Relaxed surfaces of Ba2Ga2O5 (Pbca)

Miller indices refer to the conventional cell with roughly a = 10.1 Å, b = 11.2 Å, c = 10.4 Å. A slab's termination, or an adsorbate's site, needn't be the most stable one. Unless it was free, the lattice is the bulk crystal's, which may come from another functional.

A (100) slab (16 Ba, 16 Ga and 40 O atoms), relaxed in r2SCAN with the first 28 atoms held:
72
Lattice="10.5844 0 0 0 11.0704 0 0 0 25.5467" pbc="T T F"
Ga 8.368 0.476 10.901
Ga 3.076 5.059 10.901
O 1.423 0.596 11.045
O 6.715 4.939 11.045
O 1.408 5.788 11.493
O 6.7 10.818 11.493
Ga 5.78 5.76 12.43
Ga 0.488 10.845 12.43
O 9.374 0.529 12.486
O 4.081 5.006 12.486
O 5.543 7.565 12.594
O 0.251 9.04 12.594
Ba 2.764 2.291 12.784
Ba 8.056 3.244 12.784
Ba 2.764 7.826 12.762
Ba 8.056 8.779 12.762
O 5.543 2.03 12.953
O 0.251 3.505 12.953
Ga 5.78 0.225 13.117
Ga 0.488 5.31 13.117
O 9.374 6.064 13.061
O 4.081 10.542 13.061
O 1.408 0.253 14.054
O 6.7 5.283 14.054
O 1.423 6.131 14.502
O 6.715 10.475 14.502
Ga 8.368 6.011 14.646
Ga 3.076 10.594 14.646
Ba 2.835 2.028 8.001
Ba 8.128 3.507 8.001
O 10.522 2.103 8.151
O 5.229 3.432 8.151
O 6.749 5.942 8.344
O 1.457 10.664 8.344
Ga 10.53 0.437 8.805
Ga 5.238 5.098 8.805
O 4.042 0.245 9.395
O 9.334 5.29 9.395
O 4.006 6.08 9.662
O 9.298 10.525 9.662
Ga 7.774 6.093 9.931
Ga 2.482 10.513 9.931
Ba 0.043 7.853 10.111
Ba 5.335 8.753 10.111
O 8.087 2.153 10.218
O 2.794 3.382 10.218
Ba 5.452 2.074 10.405
Ba 0.159 3.461 10.405
O 7.925 7.805 10.445
O 2.632 8.8 10.445
O 7.925 2.27 15.102
O 2.632 3.265 15.102
Ba 5.452 7.61 15.142
Ba 0.159 8.996 15.142
O 8.087 7.689 15.329
O 2.794 8.917 15.329
Ba 0.043 2.317 15.436
Ba 5.335 3.218 15.436
Ga 7.774 0.557 15.616
Ga 2.482 4.978 15.616
O 4.006 0.545 15.885
O 9.298 4.99 15.885
O 4.042 5.78 16.151
O 9.334 10.825 16.151
Ga 10.53 5.973 16.742
Ga 5.238 10.633 16.742
O 6.749 0.406 17.203
O 1.457 5.129 17.203
O 10.522 7.638 17.396
O 5.229 8.968 17.396
Ba 2.835 7.564 17.546
Ba 8.128 9.042 17.546

A (100) slab with O added as an adsorbate (16 Ba, 16 Ga and 41 O atoms), relaxed in r2SCAN with the first 46 atoms held:
73
Lattice="10.5844 0 0 0 11.0704 0 0 0 25.5467" pbc="T T F"
Ba 2.835 2.028 6.751
Ba 8.128 3.507 6.751
O 10.522 2.103 6.901
O 5.229 3.432 6.901
O 6.749 5.942 7.094
O 1.457 10.664 7.094
Ga 10.53 0.437 7.555
Ga 5.238 5.098 7.555
O 4.042 0.245 8.145
O 9.334 5.29 8.145
O 4.006 6.08 8.412
O 9.298 10.525 8.412
Ga 7.774 6.093 8.681
Ga 2.482 10.513 8.681
Ba 0.043 7.853 8.861
Ba 5.335 8.753 8.861
O 8.087 2.153 8.968
O 2.794 3.382 8.968
Ba 5.452 2.074 9.155
Ba 0.159 3.461 9.155
O 7.925 7.805 9.195
O 2.632 8.8 9.195
Ga 8.368 0.476 9.651
Ga 3.076 5.059 9.651
O 1.423 0.596 9.795
O 6.715 4.939 9.795
O 1.408 5.788 10.243
O 6.7 10.818 10.243
O 9.374 0.529 11.236
O 4.081 5.006 11.236
Ga 5.78 5.76 11.18
Ga 0.488 10.845 11.18
O 5.543 7.565 11.344
O 0.251 9.04 11.344
Ba 2.764 2.291 11.534
Ba 8.056 3.244 11.534
Ba 2.764 7.826 11.512
Ba 8.056 8.779 11.512
O 5.543 2.03 11.703
O 0.251 3.505 11.703
O 9.374 6.064 11.811
O 4.081 10.542 11.811
Ga 5.78 0.225 11.867
Ga 0.488 5.31 11.867
O 1.408 0.253 12.804
O 6.7 5.283 12.804
Ga 8.355 5.995 13.369
Ga 3.074 10.6 13.374
O 6.547 10.583 13.43
O 1.244 6.013 13.468
O 7.948 2.318 13.82
O 2.629 3.259 13.879
Ba 5.473 7.58 13.9
O 8.074 7.697 13.999
O 2.828 8.891 14.014
Ba 0.176 9.02 13.977
Ba 0.052 2.278 14.167
Ba 5.373 3.17 14.242
Ga 7.783 0.652 14.425
Ga 2.576 4.926 14.507
O 9.274 4.887 14.544
O 3.965 0.57 14.606
O 4.14 5.724 14.935
O 9.324 10.877 14.878
Ga 0.079 5.823 15.174
Ga 5.338 10.685 15.285
O 6.71 0.59 15.959
O 1.532 5.245 16.042
O 10.054 7.395 15.991
O 5.375 9.044 16.044
Ba 8.104 9.139 16.348
Ba 3 7.66 16.374
O 0.504 8.288 16.551

A (100) slab with O added as an adsorbate (16 Ba, 16 Ga and 41 O atoms), relaxed in r2SCAN with the first 46 atoms held:
73
Lattice="10.5844 0 0 0 11.0704 0 0 0 25.5467" pbc="T T F"
Ba 2.835 2.028 6.751
Ba 8.128 3.507 6.751
O 10.522 2.103 6.901
O 5.229 3.432 6.901
O 6.749 5.942 7.094
O 1.457 10.664 7.094
Ga 10.53 0.437 7.555
Ga 5.238 5.098 7.555
O 4.042 0.245 8.145
O 9.334 5.29 8.145
O 4.006 6.08 8.412
O 9.298 10.525 8.412
Ga 7.774 6.093 8.681
Ga 2.482 10.513 8.681
Ba 0.043 7.853 8.861
Ba 5.335 8.753 8.861
O 8.087 2.153 8.968
O 2.794 3.382 8.968
Ba 5.452 2.074 9.155
Ba 0.159 3.461 9.155
O 7.925 7.805 9.195
O 2.632 8.8 9.195
Ga 8.368 0.476 9.651
Ga 3.076 5.059 9.651
O 1.423 0.596 9.795
O 6.715 4.939 9.795
O 1.408 5.788 10.243
O 6.7 10.818 10.243
O 9.374 0.529 11.236
O 4.081 5.006 11.236
Ga 5.78 5.76 11.18
Ga 0.488 10.845 11.18
O 5.543 7.565 11.344
O 0.251 9.04 11.344
Ba 2.764 2.291 11.534
Ba 8.056 3.244 11.534
Ba 2.764 7.826 11.512
Ba 8.056 8.779 11.512
O 5.543 2.03 11.703
O 0.251 3.505 11.703
O 9.374 6.064 11.811
O 4.081 10.542 11.811
Ga 5.78 0.225 11.867
Ga 0.488 5.31 11.867
O 1.408 0.253 12.804
O 6.7 5.283 12.804
O 6.693 10.489 13.254
O 1.257 6.038 13.426
Ga 8.362 5.995 13.377
Ga 3.093 10.615 13.386
O 2.657 3.24 13.842
O 7.864 2.232 13.892
Ba 5.451 7.675 13.884
Ba 0.174 9.061 13.895
O 8.074 7.68 14.06
O 2.827 8.929 14.065
Ba 10.577 2.335 14.218
Ba 5.356 3.254 14.158
Ga 7.705 0.514 14.413
Ga 2.516 4.917 14.445
O 3.992 0.566 14.65
O 9.281 4.948 14.589
O 4.05 5.807 14.86
O 9.297 10.823 14.94
Ga 0.049 5.948 15.262
Ga 5.058 10.764 15.784
O 6.728 0.249 16.029
O 1.449 5.049 15.981
O 10.582 7.598 16.014
O 5.23 8.785 16.207
Ba 8.212 8.971 16.31
Ba 2.763 7.553 16.356
O 4.406 9.651 17.159

A (100) slab with O added as an adsorbate (16 Ba, 16 Ga and 41 O atoms), relaxed in r2SCAN with the first 46 atoms held:
73
Lattice="10.5844 0 0 0 11.0704 0 0 0 25.5467" pbc="T T F"
Ba 2.835 2.028 6.751
Ba 8.128 3.507 6.751
O 10.522 2.103 6.901
O 5.229 3.432 6.901
O 6.749 5.942 7.094
O 1.457 10.664 7.094
Ga 10.53 0.437 7.555
Ga 5.238 5.098 7.555
O 4.042 0.245 8.145
O 9.334 5.29 8.145
O 4.006 6.08 8.412
O 9.298 10.525 8.412
Ga 7.774 6.093 8.681
Ga 2.482 10.513 8.681
Ba 0.043 7.853 8.861
Ba 5.335 8.753 8.861
O 8.087 2.153 8.968
O 2.794 3.382 8.968
Ba 5.452 2.074 9.155
Ba 0.159 3.461 9.155
O 7.925 7.805 9.195
O 2.632 8.8 9.195
Ga 8.368 0.476 9.651
Ga 3.076 5.059 9.651
O 1.423 0.596 9.795
O 6.715 4.939 9.795
O 1.408 5.788 10.243
O 6.7 10.818 10.243
O 9.374 0.529 11.236
O 4.081 5.006 11.236
Ga 5.78 5.76 11.18
Ga 0.488 10.845 11.18
O 5.543 7.565 11.344
O 0.251 9.04 11.344
Ba 2.764 2.291 11.534
Ba 8.056 3.244 11.534
Ba 2.764 7.826 11.512
Ba 8.056 8.779 11.512
O 5.543 2.03 11.703
O 0.251 3.505 11.703
O 9.374 6.064 11.811
O 4.081 10.542 11.811
Ga 5.78 0.225 11.867
Ga 0.488 5.31 11.867
O 1.408 0.253 12.804
O 6.7 5.283 12.804
O 6.699 10.495 13.25
Ga 3.047 10.573 13.335
O 1.264 6.026 13.428
Ga 8.359 5.993 13.375
O 2.682 3.223 13.848
O 7.878 2.241 13.888
Ba 5.452 7.714 13.925
Ba 0.139 9.049 13.904
O 8.082 7.68 14.057
O 2.803 8.928 14.065
Ba 10.579 2.34 14.243
Ba 5.382 3.26 14.202
Ga 7.703 0.524 14.414
Ga 2.52 4.899 14.441
O 4.129 0.566 14.484
O 9.279 4.95 14.593
O 4.042 5.81 14.869
O 9.293 10.822 14.93
Ga 0.053 5.943 15.265
O 3.6 0.58 15.918
O 6.757 0.319 16.049
O 1.45 5.036 15.977
O 0.008 7.589 16.02
Ga 5.153 10.622 15.974
Ba 2.794 7.533 16.321
O 5.209 8.873 16.302
Ba 8.178 8.964 16.303

A (100) slab with O added as an adsorbate (16 Ba, 16 Ga and 41 O atoms), relaxed in r2SCAN with the first 46 atoms held:
73
Lattice="10.5844 0 0 0 11.0704 0 0 0 25.5467" pbc="T T F"
Ba 2.835 2.028 6.751
Ba 8.128 3.507 6.751
O 10.522 2.103 6.901
O 5.229 3.432 6.901
O 6.749 5.942 7.094
O 1.457 10.664 7.094
Ga 10.53 0.437 7.555
Ga 5.238 5.098 7.555
O 4.042 0.245 8.145
O 9.334 5.29 8.145
O 4.006 6.08 8.412
O 9.298 10.525 8.412
Ga 7.774 6.093 8.681
Ga 2.482 10.513 8.681
Ba 0.043 7.853 8.861
Ba 5.335 8.753 8.861
O 8.087 2.153 8.968
O 2.794 3.382 8.968
Ba 5.452 2.074 9.155
Ba 0.159 3.461 9.155
O 7.925 7.805 9.195
O 2.632 8.8 9.195
Ga 8.368 0.476 9.651
Ga 3.076 5.059 9.651
O 1.423 0.596 9.795
O 6.715 4.939 9.795
O 1.408 5.788 10.243
O 6.7 10.818 10.243
O 9.374 0.529 11.236
O 4.081 5.006 11.236
Ga 5.78 5.76 11.18
Ga 0.488 10.845 11.18
O 5.543 7.565 11.344
O 0.251 9.04 11.344
Ba 2.764 2.291 11.534
Ba 8.056 3.244 11.534
Ba 2.764 7.826 11.512
Ba 8.056 8.779 11.512
O 5.543 2.03 11.703
O 0.251 3.505 11.703
O 9.374 6.064 11.811
O 4.081 10.542 11.811
Ga 5.78 0.225 11.867
Ga 0.488 5.31 11.867
O 1.408 0.253 12.804
O 6.7 5.283 12.804
Ga 8.348 5.999 13.372
Ga 3.063 10.602 13.365
O 6.572 10.616 13.443
O 1.212 5.915 13.571
O 2.903 3.245 13.737
O 8.089 2.31 13.821
Ba 5.418 7.558 13.923
Ba 0.111 9.173 13.89
O 8.07 7.706 14.016
O 2.762 8.898 14.003
Ba 0.096 2.443 14.286
Ba 5.429 3.022 14.321
Ga 7.805 0.681 14.493
Ga 2.588 4.839 14.451
O 3.921 0.539 14.625
O 9.248 5.024 14.656
O 3.896 5.907 15.07
O 9.254 10.837 15.081
Ga 10.568 6.088 15.262
Ga 5.348 10.706 15.27
O 6.559 0.837 15.88
O 1.56 4.146 15.896
O 10.562 7.761 15.969
O 5.407 9.066 16.015
Ba 2.767 7.751 16.329
Ba 8.133 8.937 16.313
O 1.149 5.42 16.538

A (100) slab (16 Ba, 16 Ga and 40 O atoms), relaxed in r2SCAN with the first 46 atoms held:
72
Lattice="10.5844 0 0 0 11.0704 0 0 0 25.5467" pbc="T T F"
Ba 2.835 2.028 6.751
Ba 8.128 3.507 6.751
O 10.522 2.103 6.901
O 5.229 3.432 6.901
O 6.749 5.942 7.094
O 1.457 10.664 7.094
Ga 10.53 0.437 7.555
Ga 5.238 5.098 7.555
O 4.042 0.245 8.145
O 9.334 5.29 8.145
O 4.006 6.08 8.412
O 9.298 10.525 8.412
Ga 7.774 6.093 8.681
Ga 2.482 10.513 8.681
Ba 0.043 7.853 8.861
Ba 5.335 8.753 8.861
O 8.087 2.153 8.968
O 2.794 3.382 8.968
Ba 5.452 2.074 9.155
Ba 0.159 3.461 9.155
O 7.925 7.805 9.195
O 2.632 8.8 9.195
Ga 8.368 0.476 9.651
Ga 3.076 5.059 9.651
O 1.423 0.596 9.795
O 6.715 4.939 9.795
O 1.408 5.788 10.243
O 6.7 10.818 10.243
O 9.374 0.529 11.236
O 4.081 5.006 11.236
Ga 5.78 5.76 11.18
Ga 0.488 10.845 11.18
O 5.543 7.565 11.344
O 0.251 9.04 11.344
Ba 2.764 2.291 11.534
Ba 8.056 3.244 11.534
Ba 2.764 7.826 11.512
Ba 8.056 8.779 11.512
O 5.543 2.03 11.703
O 0.251 3.505 11.703
O 9.374 6.064 11.811
O 4.081 10.542 11.811
Ga 5.78 0.225 11.867
Ga 0.488 5.31 11.867
O 1.408 0.253 12.804
O 6.7 5.283 12.804
O 1.276 6.018 13.43
Ga 8.364 5.996 13.375
Ga 3.072 10.61 13.376
O 6.569 10.587 13.43
O 2.674 3.224 13.85
O 7.966 2.312 13.851
Ba 5.44 7.543 13.901
Ba 0.147 9.063 13.901
O 8.081 7.698 14.029
O 2.789 8.908 14.029
Ba 0.065 2.39 14.239
Ba 5.357 3.145 14.238
Ga 7.802 0.644 14.467
Ga 2.511 4.891 14.468
O 3.983 0.553 14.615
O 9.274 4.982 14.615
O 4.04 5.75 14.954
O 9.331 10.856 14.954
Ga 0.052 5.962 15.288
Ga 5.344 10.643 15.289
O 6.716 0.525 15.987
O 1.423 5.008 15.987
O 0.05 7.616 16.023
O 5.34 8.99 16.024
Ba 2.82 7.595 16.273
Ba 8.11 9.013 16.273
